Relaxed surfaces of MnSi (P213)

Miller indices refer to the conventional cell with roughly a = 4.5 Å. A slab's termination, or an adsorbate's site, needn't be the most stable one. Unless it was free, the lattice is the bulk crystal's, which may come from another functional.

A (201) slab (20 Mn and 20 Si atoms, net moment 49.3 μB), relaxed in r2SCAN:
40
Lattice="4.5566 0 0 0 10.1888 0 0 0 23.0616" pbc="T T F"
Mn 1.556 8.649 7.096
Si 2.105 0.891 7.188
Si 2.816 3.33 7.153
Mn 2.791 5.786 7.227
Si 3.85 9.161 7.339
Mn 0.542 4.202 7.575
Si 0.486 6.623 7.701
Mn 4.328 1.507 7.752
Si 2.656 7.596 9.119
Mn 1.798 2.345 9.2
Si 1.811 4.864 9.435
Mn 2.776 9.995 9.36
Si 4.117 3.235 9.548
Mn 0.442 8.37 9.606
Mn 4.026 5.788 9.739
Si 0.453 0.567 9.912
Si 2.706 1.464 11.249
Mn 1.733 6.454 11.209
Mn 2.781 3.84 11.362
Si 1.796 8.96 11.471
Si 4.074 7.342 11.591
Mn 0.503 2.273 11.7
Si 0.427 4.649 11.813
Mn 4.011 9.848 11.852
Si 2.731 5.546 13.149
Mn 1.747 0.325 13.323
Si 1.838 2.878 13.513
Mn 2.72 7.932 13.455
Si 4.09 1.25 13.626
Mn 0.498 6.307 13.701
Mn 4.076 3.768 13.862
Si 0.378 8.706 13.942
Mn 2.05 4.606 15.31
Si 2.764 9.679 15.361
Mn 2.82 1.912 15.486
Si 1.571 7.141 15.722
Mn 0.512 0.327 15.834
Si 0.538 2.783 15.909
Si 4.383 5.222 15.873
Mn 3.834 7.654 15.966
